Relaxed structures from a DFT study of a Ge dangling bond (backed by two O and one Ge) near the interface of GeO2 on Ge(001) (model 2)

They can include metastable forms and reference structures, such as a clean host or a free molecule. Learned potentials proposed many of the starting structures, and made any amorphous part.

A reaction's end (Ge124H5O64, net moment 1 μB), relaxed in r2SCAN:
193
Lattice="11.3532 0 0 0 11.3532 0 -0.3471 0.6245 28.2975" pbc="T T T"
O 11.11 2.514 0.06
Ge 4.567 4.319 0.092
O 6.188 8.169 0.1
Ge 7.634 1.668 0.172
O 0.665 8.394 0.167
O 3.959 9.773 0.324
O 9.861 10.169 0.869
O 9.537 4.499 1.02
Ge 5.197 8.959 1.326
Ge 2.901 5.698 1.413
Ge 5.856 2.827 1.539
Ge 11.068 9.016 1.533
Ge 8.393 5.717 1.635
Ge 8.705 11.342 1.616
Ge 2.24 0.754 1.744
Ge 0.373 2.441 1.734
Ge 1.367 4.41 2.835
Ge 4.118 7.279 2.837
Ge 9.806 7.312 2.84
Ge 6.904 10.147 2.799
Ge 4.187 1.64 2.947
Ge 1.287 10.225 2.997
Ge 9.917 1.504 3.108
Ge 6.965 4.383 3.066
Ge 11.255 5.856 4.231
Ge 5.572 0.174 4.334
Ge 2.714 8.692 4.294
Ge 8.318 8.682 4.256
Ge 8.453 2.992 4.408
Ge 2.799 3.104 4.364
Ge 5.542 5.907 4.351
Ge 11.259 0.13 4.559
Ge 9.886 4.447 5.75
Ge 1.286 7.27 5.719
Ge 4.159 10.091 5.743
Ge 1.386 1.635 5.795
Ge 6.984 1.587 5.784
Ge 4.147 4.502 5.814
Ge 6.997 7.281 5.767
Ge 9.739 10.052 5.789
Ge 2.768 0.182 7.181
Ge 8.386 0.162 7.207
Ge -0.059 3.038 7.195
Ge 5.576 3.043 7.183
Ge 2.703 5.892 7.201
Ge 8.435 5.851 7.157
Ge 5.574 8.694 7.185
Ge 11.201 8.654 7.17
Ge 4.162 1.613 8.609
Ge 9.844 1.597 8.587
Ge 1.319 4.451 8.644
Ge 7.007 4.452 8.594
Ge 9.827 7.24 8.626
Ge 4.153 7.284 8.611
Ge 1.292 10.119 8.551
Ge 6.977 10.116 8.631
Ge 8.426 3.027 9.992
Ge 5.575 5.849 10.032
Ge 2.716 8.721 9.971
Ge 8.393 8.664 10.021
Ge -0.09 11.535 10.02
Ge 5.577 11.568 10.025
Ge 2.746 3.023 10.051
Ge -0.109 5.844 10.062
Ge 6.992 1.656 11.429
Ge 1.345 7.295 11.413
Ge 4.129 10.139 11.382
Ge 9.834 10.079 11.408
Ge 1.322 1.605 11.478
Ge 4.172 4.431 11.491
Ge 9.812 4.413 11.463
Ge 6.968 7.274 11.477
Ge 8.375 11.509 12.749
Ge -0.082 8.668 12.835
Ge 5.491 8.723 12.823
Ge -0.111 3.025 12.9
Ge 5.603 3.038 12.947
Ge 8.389 5.826 12.883
Ge 2.759 5.908 12.86
Ge 2.789 11.539 12.861
Ge 9.768 1.511 14.189
Ge 1.385 10.064 14.222
Ge 6.918 10.167 14.177
Ge 4.221 1.541 14.349
Ge 1.33 4.521 14.269
Ge 9.9 7.198 14.251
Ge 4.121 7.341 14.349
Ge 6.992 4.477 14.426
Ge 8.262 8.573 15.394
Ge -0.041 11.511 15.507
Ge 8.392 2.899 15.645
Ge 2.796 3.094 15.566
Ge -0.104 5.847 15.815
Ge 5.848 6.297 15.78
Ge 2.678 8.699 15.819
Ge 5.629 11.448 15.843
O 7.114 7.467 16.165
H 3.637 3.952 16.519
Ge 1.205 1.776 16.79
O 8.825 9.421 16.827
Ge 10.106 3.985 16.959
Ge 7.056 1.593 17.196
Ge 1.052 7.473 17.298
Ge 4.046 10.12 17.28
Ge 10.385 10.107 17.25
O 0.052 2.916 17.545
O 5.228 6.202 17.454
O -0.005 8.768 17.904
O 5.915 2.72 18.036
Ge 2.597 0.555 18.372
O 9.207 4.247 18.463
O 4.561 8.924 18.522
O 9.995 11.254 18.523
O 1.676 6.638 18.744
Ge 5.289 7.35 18.793
Ge 8.358 0.451 18.927
O 7.333 10.36 18.978
O 3.34 2.01 19.119
Ge 4.999 2.384 19.491
O 1.593 11.014 19.511
O 6.797 7.714 19.624
O 4.395 6.393 19.975
Ge 9.856 4.24 20.079
O 5.629 0.89 20.159
H 8.502 1.16 20.27
O 10.774 5.725 20.259
Ge 1.169 5.904 20.258
Ge 7.285 9.249 20.306
O 10.844 2.844 20.469
O 1.876 4.293 20.508
O 5.176 3.631 20.681
O 8.854 9.042 21.021
O 8.433 4.011 21.05
Ge 5.029 5.291 21.173
Ge 1.086 11.269 21.159
Ge 0.962 3.063 21.395
O 10.732 11.053 21.383
O 1.69 1.502 21.611
O 1.569 6.894 21.643
O 6.337 9.976 21.612
Ge 5.709 11.592 21.774
O 6.524 5.854 21.871
O 1.803 9.957 22.038
O 3.992 8.291 22.34
Ge 9.74 9.919 22.257
Ge 7.876 4.91 22.429
O 3.863 5.373 22.469
O 4.182 11.323 22.565
O 6.501 1.47 22.701
Ge 2.984 6.863 22.666
Ge 3.332 9.837 22.835
H 9.605 2.066 22.855
O 9.232 5.889 22.914
O 0.565 3.674 22.983
O 10.415 8.587 23.153
O 8.755 10.925 23.302
O 7.42 3.913 23.776
Ge 9.364 7.36 23.834
O 7.715 7.96 23.987
Ge 6.713 2.377 24.171
O 0.587 11.071 24.204
O 2.624 6.961 24.378
H 1.291 10.419 24.363
Ge 0.923 3.29 24.646
O 2.995 9.752 24.572
O 2.56 2.682 24.759
Ge 8.454 11.224 24.998
O 5.331 2.797 25.139
O 7.846 1.505 25.171
O 10.242 7.08 25.299
O 5.114 8.121 25.349
O -0.139 2.134 25.421
O 0.72 4.816 25.436
Ge 3.363 8.213 25.367
Ge 6.823 8.491 25.401
O 7.136 10.21 25.576
Ge 0.103 11.774 25.721
Ge 3.809 2.73 25.97
O 9.844 11.138 26.066
Ge 10.775 5.692 26.188
O 9.368 4.699 26.52
O 7.531 7.555 26.696
O 2.534 8.155 26.887
O 3.846 1.288 26.975
O 3.496 4.124 26.988
O 1.266 11.351 26.963
H 6.616 1.799 27.202
O 5.339 6.089 27.636
O 0.143 6.371 27.618
Ge 2.665 11.779 27.972
Ge 9.161 3.864 28.054
Ge 6.602 7.219 28.144
Ge 1.314 7.61 28.061

A reaction's end (Ge124H5O64, net moment 1 μB), relaxed in r2SCAN:
193
Lattice="11.3532 0 0 0 11.3532 0 -0.3471 0.6245 28.2975" pbc="T T T"
O 11.109 2.508 0.065
Ge 4.567 4.317 0.096
O 6.186 8.168 0.104
Ge 7.632 1.664 0.173
O 0.669 8.397 0.167
O 3.95 9.765 0.329
O 9.86 10.167 0.872
O 9.536 4.497 1.02
Ge 5.194 8.957 1.329
Ge 2.902 5.698 1.416
Ge 5.855 2.824 1.542
Ge 11.069 9.015 1.534
Ge 8.393 5.714 1.638
Ge 8.704 11.339 1.619
Ge 2.239 0.752 1.749
Ge 0.373 2.439 1.739
Ge 1.367 4.409 2.837
Ge 4.119 7.277 2.841
Ge 9.807 7.31 2.841
Ge 6.902 10.145 2.801
Ge 4.187 1.639 2.95
Ge 1.287 10.222 3
Ge 9.916 1.502 3.111
Ge 6.965 4.38 3.069
Ge 11.255 5.855 4.232
Ge 5.572 0.174 4.336
Ge 2.715 8.691 4.296
Ge 8.318 8.681 4.257
Ge 8.453 2.99 4.41
Ge 2.799 3.104 4.365
Ge 5.543 5.905 4.354
Ge 11.259 0.128 4.562
Ge 1.286 7.27 5.721
Ge 4.159 10.091 5.745
Ge 1.385 1.634 5.796
Ge 6.983 1.588 5.785
Ge 9.886 4.447 5.751
Ge 4.147 4.502 5.815
Ge 6.998 7.28 5.768
Ge 9.739 10.052 5.79
Ge 2.768 0.183 7.182
Ge 8.386 0.163 7.207
Ge -0.059 3.038 7.195
Ge 5.576 3.044 7.184
Ge 2.703 5.893 7.202
Ge 8.436 5.852 7.158
Ge 5.575 8.694 7.185
Ge 11.202 8.654 7.171
Ge 4.162 1.615 8.608
Ge 9.843 1.599 8.587
Ge 1.319 4.452 8.644
Ge 7.007 4.453 8.594
Ge 9.827 7.242 8.627
Ge 4.154 7.285 8.611
Ge 1.293 10.12 8.553
Ge 6.978 10.118 8.63
Ge 8.426 3.03 9.993
Ge 5.575 5.852 10.032
Ge 2.718 8.722 9.973
Ge 8.394 8.667 10.02
Ge -0.091 11.537 10.019
Ge 5.578 11.57 10.023
Ge 2.746 3.024 10.05
Ge -0.109 5.845 10.061
Ge 6.99 1.658 11.429
Ge 1.345 7.295 11.412
Ge 4.133 10.142 11.383
Ge 9.833 10.082 11.408
Ge 1.32 1.608 11.475
Ge 4.172 4.434 11.489
Ge 9.813 4.416 11.463
Ge 6.969 7.279 11.476
Ge -0.081 8.672 12.831
Ge 5.496 8.728 12.825
Ge 8.373 11.513 12.75
Ge -0.111 3.027 12.899
Ge 5.601 3.041 12.946
Ge 8.39 5.833 12.882
Ge 2.759 5.909 12.858
Ge 2.79 11.542 12.857
Ge 9.767 1.514 14.188
Ge 1.387 10.067 14.216
Ge 6.923 10.172 14.186
Ge 4.215 1.55 14.347
Ge 1.331 4.52 14.267
Ge 9.901 7.206 14.25
Ge 4.121 7.346 14.343
Ge 6.99 4.483 14.422
Ge 8.267 8.578 15.407
Ge -0.045 11.505 15.501
Ge 8.392 2.906 15.644
Ge 2.786 3.089 15.573
Ge -0.102 5.85 15.805
Ge 5.845 6.302 15.775
Ge 2.676 8.7 15.815
Ge 5.617 11.45 15.84
O 7.113 7.469 16.16
H 3.627 3.95 16.525
Ge 1.189 1.773 16.797
O 8.827 9.403 16.857
Ge 10.105 3.996 16.953
Ge 7.04 1.609 17.202
Ge 10.391 10.096 17.25
Ge 1.056 7.467 17.292
Ge 4.032 10.134 17.274
O 5.22 6.221 17.447
O 0.045 2.925 17.546
O 0.004 8.762 17.907
O 5.892 2.728 18.028
Ge 2.586 0.563 18.383
O 9.208 4.284 18.451
O 4.585 8.954 18.514
O 10.065 11.311 18.478
O 1.681 6.631 18.736
Ge 5.303 7.375 18.78
Ge 8.479 0.559 19.031
O 7.475 10.433 19.049
O 3.329 2.018 19.131
Ge 4.991 2.395 19.494
O 1.612 11.003 19.532
O 6.826 7.749 19.575
O 4.414 6.426 19.971
Ge 9.844 4.261 20.071
O 5.621 0.898 20.152
O 10.77 5.74 20.261
Ge 1.166 5.908 20.252
Ge 7.321 9.257 20.309
O 10.826 2.863 20.478
O 1.866 4.294 20.494
O 5.182 3.651 20.671
O 8.412 4.041 21.029
O 8.847 8.967 21.084
Ge 5.037 5.313 21.164
Ge 1.064 11.266 21.165
Ge 0.95 3.077 21.397
O 10.704 11.024 21.365
O 1.648 1.503 21.625
O 1.567 6.901 21.633
O 6.327 9.969 21.59
Ge 5.702 11.585 21.76
O 6.526 5.882 21.868
O 1.777 9.963 22.062
O 3.981 8.302 22.333
Ge 9.745 9.887 22.28
Ge 7.866 4.92 22.425
O 3.863 5.384 22.453
O 4.17 11.324 22.546
H 9.524 1.989 22.617
O 6.502 1.45 22.697
Ge 2.98 6.87 22.659
Ge 3.319 9.844 22.837
O 9.233 5.872 22.936
O 0.612 3.718 22.987
O 10.437 8.569 23.183
H 9.666 2.297 23.277
O 8.746 10.885 23.316
O 7.384 3.916 23.757
Ge 9.37 7.346 23.851
O 7.722 7.952 24
Ge 6.706 2.37 24.16
O 0.564 11.068 24.204
O 2.624 6.964 24.372
H 1.261 10.408 24.358
Ge 0.943 3.3 24.648
O 2.996 9.757 24.576
O 2.568 2.669 24.768
Ge 8.449 11.22 25.004
O 5.333 2.782 25.144
O 7.841 1.502 25.162
O 10.243 7.068 25.318
O -0.134 2.143 25.404
O 5.115 8.117 25.35
Ge 3.363 8.213 25.364
Ge 6.824 8.487 25.409
O 0.738 4.816 25.459
O 7.136 10.206 25.592
Ge 0.098 11.785 25.721
Ge 3.816 2.721 25.979
O 9.838 11.159 26.076
Ge 10.783 5.683 26.204
O 9.375 4.685 26.522
O 7.531 7.55 26.704
O 2.531 8.149 26.882
O 3.852 1.284 26.989
O 3.501 4.119 26.991
O 1.266 11.362 26.959
H 6.619 1.796 27.201
O 5.338 6.088 27.641
O 0.143 6.367 27.637
Ge 2.662 11.777 27.976
Ge 9.16 3.857 28.058
Ge 1.317 7.61 28.064
Ge 6.6 7.217 28.151

A reaction's end (Ge124H5O64, net moment 1 μB), relaxed in r2SCAN:
193
Lattice="11.3532 0 0 0 11.3532 0 -0.3471 0.6245 28.2975" pbc="T T T"
O 11.092 2.511 0.05
Ge 4.559 4.319 0.076
O 6.194 8.178 0.113
O 0.615 8.334 0.146
Ge 7.62 1.662 0.154
O 3.962 9.777 0.304
O 9.832 10.15 0.854
O 9.519 4.502 1.002
Ge 5.18 8.956 1.326
Ge 2.885 5.663 1.442
Ge 5.838 2.82 1.525
Ge 11.042 8.998 1.515
Ge 8.374 5.71 1.635
Ge 8.681 11.328 1.599
Ge 2.224 0.754 1.74
Ge 0.349 2.433 1.726
Ge 1.338 4.389 2.85
Ge 4.096 7.273 2.834
Ge 9.781 7.308 2.84
Ge 6.878 10.145 2.797
Ge 4.164 1.643 2.943
Ge 1.263 10.215 2.976
Ge 9.888 1.494 3.093
Ge 6.94 4.376 3.058
Ge 11.225 5.85 4.229
Ge 5.542 0.173 4.326
Ge 5.516 5.9 4.347
Ge 2.683 8.686 4.284
Ge 8.288 8.678 4.253
Ge 8.424 2.982 4.398
Ge 2.769 3.09 4.372
Ge 11.229 0.117 4.543
Ge 9.85 4.444 5.742
Ge 1.254 7.268 5.712
Ge 4.123 10.091 5.732
Ge 1.347 1.622 5.79
Ge 6.946 1.587 5.774
Ge 4.113 4.5 5.81
Ge 6.965 7.279 5.763
Ge 9.706 10.052 5.785
Ge 2.73 0.174 7.175
Ge 8.343 0.163 7.196
Ge 5.539 3.041 7.177
Ge 11.254 3.032 7.185
Ge 8.4 5.849 7.152
Ge 2.665 5.89 7.195
Ge 11.166 8.649 7.164
Ge 5.535 8.694 7.175
Ge 1.253 10.115 8.547
Ge 4.118 1.613 8.599
Ge 9.79 1.604 8.575
Ge 1.276 4.45 8.634
Ge 6.966 4.453 8.584
Ge 9.788 7.241 8.622
Ge 4.112 7.286 8.601
Ge 6.932 10.12 8.622
Ge 2.698 3.021 10.04
Ge 8.38 3.039 9.992
Ge 5.533 5.851 10.017
Ge 2.676 8.717 9.969
Ge 8.348 8.668 10.01
Ge 11.204 11.534 9.993
Ge 5.529 11.571 10.02
Ge 11.2 5.841 10.058
Ge 1.246 1.606 11.444
Ge 6.938 1.668 11.421
Ge 1.298 7.294 11.408
Ge 4.086 10.137 11.383
Ge 9.782 10.088 11.399
Ge 4.125 4.44 11.471
Ge 9.76 4.428 11.474
Ge 6.927 7.273 11.462
Ge 8.328 11.53 12.739
Ge -0.138 8.67 12.82
Ge 5.465 8.718 12.814
Ge 2.693 11.53 12.82
Ge 11.187 3.02 12.892
Ge 5.551 3.061 12.934
Ge 2.716 5.908 12.851
Ge 8.343 5.854 12.902
Ge 9.701 1.529 14.201
Ge 1.272 4.521 14.248
Ge 1.307 10.061 14.217
Ge 6.891 10.172 14.163
Ge 4.103 1.569 14.264
Ge 9.853 7.24 14.281
Ge 4.082 7.345 14.333
Ge 6.943 4.492 14.434
Ge 8.247 8.642 15.473
Ge -0.149 11.472 15.516
Ge 2.703 3.076 15.551
Ge 8.298 2.884 15.676
Ge 5.457 11.427 15.695
Ge -0.154 5.833 15.8
Ge 5.814 6.33 15.779
Ge 2.608 8.673 15.79
O 7.069 7.515 16.153
H 3.567 3.917 16.5
Ge 1.1 1.751 16.765
Ge 10.025 4.005 16.966
O 8.768 9.422 16.977
Ge 6.934 1.417 17.095
Ge 3.944 10.152 17.196
Ge 1.044 7.413 17.301
Ge 10.367 10.076 17.336
O -0.053 2.891 17.51
O 5.237 6.281 17.473
O -0.014 8.705 17.898
O 6.009 2.544 18.14
Ge 2.554 0.586 18.316
O 9.296 4.418 18.53
O 4.569 9.038 18.456
H 8.671 1.921 18.697
Ge 5.367 7.505 18.745
O 10.283 11.151 18.718
O 1.715 6.608 18.751
O 3.29 2.131 18.884
O 7.516 10.918 19.151
O 6.91 8.038 19.415
Ge 8.929 0.636 19.47
Ge 4.91 2.358 19.486
O 1.771 10.974 19.559
O 4.555 6.571 20.004
Ge 10.018 4.221 20.103
Ge 7.367 9.523 20.215
O 5.132 0.835 20.317
O 11.057 2.812 20.331
Ge 1.307 5.914 20.315
O 10.921 5.693 20.42
O 5.187 3.685 20.56
O 2.042 4.317 20.588
O 8.937 9.233 20.925
H 9.019 0.857 20.958
Ge 5.178 5.343 21.078
O 8.706 3.848 21.187
Ge 1.307 11.255 21.21
Ge 1.104 3.041 21.372
O 10.97 11.036 21.505
O 1.906 1.514 21.593
O 6.772 5.823 21.593
O 6.366 10.054 21.565
O 1.79 6.929 21.654
Ge 5.694 11.636 21.861
O 2.081 9.987 22.081
Ge 9.836 9.947 22.253
Ge 7.993 4.875 22.396
O 4.122 5.419 22.466
O 4.184 8.309 22.52
O 6.578 1.595 22.581
Ge 3.181 6.863 22.714
O 0.524 3.561 22.935
O 9.298 5.876 22.96
Ge 3.498 9.833 23.047
O 4.455 11.275 23.036
O 10.428 8.558 23.111
O 8.844 10.963 23.284
O 7.356 3.994 23.751
Ge 9.38 7.365 23.849
O 7.731 7.961 23.996
Ge 6.727 2.417 24.12
O 0.647 11.021 24.244
O 2.76 6.853 24.419
H 1.329 10.354 24.446
Ge 0.922 3.278 24.61
O 2.58 2.726 24.708
O 2.953 9.656 24.717
Ge 8.484 11.251 24.972
O 7.876 1.537 25.097
O 5.342 2.756 25.114
O 0.676 4.828 25.337
O 10.245 7.11 25.329
O -0.103 2.117 25.419
O 5.154 8.14 25.423
Ge 6.861 8.507 25.421
Ge 3.401 8.116 25.46
O 7.169 10.232 25.544
Ge 0.124 11.759 25.731
Ge 3.814 2.735 25.936
O 9.851 11.157 26.063
Ge 10.762 5.679 26.166
O 9.354 4.684 26.496
O 7.564 7.58 26.726
O 3.818 1.295 26.942
O 3.512 4.133 26.954
O 2.573 8.016 26.971
O 1.244 11.336 27.01
H 6.61 1.802 27.175
O 5.328 6.103 27.633
O 0.154 6.285 27.615
Ge 9.145 3.864 28.04
Ge 2.666 11.787 27.972
Ge 6.597 7.226 28.148
Ge 1.281 7.546 28.102

A reaction's end (Ge124H5O64, net moment 1 μB), relaxed in r2SCAN:
193
Lattice="11.3532 0 0 0 11.3532 0 -0.3471 0.6245 28.2975" pbc="T T T"
O 11.109 2.508 0.065
Ge 4.567 4.316 0.096
O 6.185 8.168 0.104
Ge 7.633 1.664 0.174
O 0.669 8.396 0.167
O 3.949 9.765 0.329
O 9.86 10.167 0.872
O 9.535 4.497 1.021
Ge 5.194 8.957 1.329
Ge 2.902 5.697 1.416
Ge 5.856 2.824 1.542
Ge 11.069 9.014 1.534
Ge 8.393 5.714 1.639
Ge 8.704 11.339 1.619
Ge 2.239 0.752 1.749
Ge 0.373 2.439 1.739
Ge 1.366 4.409 2.837
Ge 4.119 7.277 2.841
Ge 9.807 7.31 2.841
Ge 6.902 10.145 2.801
Ge 4.187 1.639 2.95
Ge 1.287 10.222 3
Ge 9.916 1.502 3.111
Ge 6.965 4.38 3.069
Ge 11.255 5.855 4.233
Ge 5.572 0.174 4.337
Ge 2.714 8.691 4.296
Ge 8.318 8.681 4.257
Ge 8.453 2.99 4.41
Ge 2.799 3.104 4.366
Ge 5.543 5.905 4.354
Ge 11.259 0.128 4.562
Ge 1.286 7.27 5.721
Ge 4.159 10.091 5.745
Ge 1.385 1.634 5.796
Ge 6.983 1.588 5.785
Ge 9.886 4.447 5.751
Ge 4.147 4.501 5.815
Ge 6.998 7.28 5.769
Ge 9.739 10.052 5.79
Ge 2.768 0.182 7.182
Ge 8.386 0.163 7.207
Ge -0.059 3.038 7.195
Ge 5.576 3.044 7.184
Ge 2.703 5.893 7.202
Ge 8.436 5.852 7.159
Ge 5.575 8.694 7.186
Ge 11.202 8.654 7.171
Ge 4.162 1.615 8.608
Ge 9.843 1.599 8.587
Ge 1.319 4.452 8.644
Ge 7.007 4.453 8.594
Ge 9.827 7.242 8.627
Ge 4.154 7.285 8.611
Ge 1.293 10.12 8.553
Ge 6.978 10.118 8.63
Ge 8.426 3.03 9.994
Ge 5.575 5.852 10.032
Ge 2.718 8.722 9.973
Ge 8.394 8.667 10.02
Ge -0.091 11.537 10.019
Ge 5.578 11.57 10.023
Ge 2.746 3.024 10.05
Ge -0.109 5.845 10.061
Ge 6.99 1.658 11.429
Ge 1.345 7.295 11.412
Ge 4.133 10.142 11.383
Ge 9.833 10.082 11.408
Ge 1.32 1.608 11.475
Ge 4.172 4.434 11.489
Ge 9.813 4.417 11.463
Ge 6.969 7.279 11.476
Ge -0.081 8.672 12.832
Ge 5.496 8.728 12.825
Ge 8.374 11.513 12.75
Ge -0.111 3.027 12.899
Ge 5.602 3.042 12.946
Ge 8.39 5.834 12.883
Ge 2.759 5.909 12.858
Ge 2.79 11.542 12.857
Ge 9.767 1.514 14.188
Ge 1.387 10.067 14.216
Ge 6.923 10.172 14.185
Ge 4.215 1.55 14.347
Ge 1.331 4.521 14.267
Ge 9.901 7.207 14.251
Ge 4.121 7.346 14.343
Ge 6.99 4.483 14.423
Ge 8.267 8.579 15.407
Ge -0.045 11.505 15.501
Ge 8.392 2.906 15.644
Ge 2.786 3.09 15.573
Ge -0.102 5.85 15.806
Ge 5.845 6.303 15.775
Ge 2.676 8.7 15.815
Ge 5.617 11.45 15.84
O 7.113 7.469 16.16
H 3.627 3.95 16.525
Ge 1.189 1.773 16.797
O 8.827 9.405 16.856
Ge 10.105 3.997 16.953
Ge 7.04 1.609 17.202
Ge 10.392 10.097 17.25
Ge 1.056 7.468 17.293
Ge 4.032 10.134 17.274
O 5.22 6.221 17.447
O 0.045 2.925 17.546
O 0.004 8.762 17.907
O 5.893 2.728 18.029
Ge 2.586 0.563 18.382
O 9.209 4.285 18.451
O 4.585 8.955 18.514
O 10.066 11.311 18.478
O 1.681 6.631 18.737
Ge 5.303 7.375 18.78
Ge 8.48 0.559 19.032
O 7.476 10.432 19.049
O 3.329 2.019 19.13
Ge 4.99 2.394 19.494
O 1.612 11.003 19.531
O 6.826 7.749 19.575
O 4.414 6.426 19.971
Ge 9.844 4.261 20.072
O 5.619 0.897 20.152
O 10.771 5.74 20.263
Ge 1.166 5.907 20.253
Ge 7.321 9.257 20.309
O 10.826 2.863 20.477
O 1.867 4.294 20.495
O 5.182 3.651 20.671
O 8.413 4.041 21.029
O 8.847 8.966 21.085
Ge 5.037 5.313 21.163
Ge 1.064 11.265 21.165
Ge 0.95 3.077 21.397
O 10.704 11.023 21.365
O 1.649 1.503 21.624
O 1.568 6.901 21.634
O 6.327 9.969 21.59
Ge 5.701 11.584 21.76
O 6.526 5.882 21.867
O 1.777 9.963 22.062
O 3.981 8.301 22.335
Ge 9.746 9.886 22.28
Ge 7.866 4.92 22.425
O 3.864 5.383 22.454
O 4.17 11.323 22.548
H 9.52 1.986 22.618
O 6.502 1.451 22.696
Ge 2.98 6.869 22.659
Ge 3.319 9.843 22.837
O 9.233 5.872 22.936
O 0.611 3.716 22.987
O 10.437 8.569 23.185
H 9.667 2.301 23.274
O 8.746 10.885 23.315
O 7.383 3.916 23.758
Ge 9.37 7.346 23.851
O 7.722 7.952 24.001
Ge 6.706 2.37 24.159
O 0.563 11.069 24.204
O 2.625 6.963 24.373
H 1.261 10.41 24.357
Ge 0.942 3.3 24.649
O 2.994 9.756 24.577
O 2.567 2.668 24.769
Ge 8.449 11.22 25.004
O 5.332 2.781 25.143
O 7.84 1.502 25.161
O 10.243 7.068 25.319
O -0.135 2.143 25.405
O 5.114 8.118 25.35
Ge 3.363 8.212 25.365
Ge 6.824 8.487 25.409
O 0.737 4.815 25.459
O 7.136 10.206 25.592
Ge 0.097 11.785 25.721
Ge 3.815 2.721 25.979
O 9.837 11.158 26.076
Ge 10.783 5.683 26.205
O 9.374 4.685 26.523
O 7.53 7.55 26.705
O 2.531 8.149 26.883
O 3.852 1.283 26.989
O 3.501 4.119 26.991
O 1.265 11.362 26.958
H 6.62 1.797 27.2
O 5.337 6.088 27.641
O 0.143 6.366 27.637
Ge 2.662 11.776 27.976
Ge 9.16 3.857 28.059
Ge 1.317 7.61 28.065
Ge 6.6 7.217 28.151
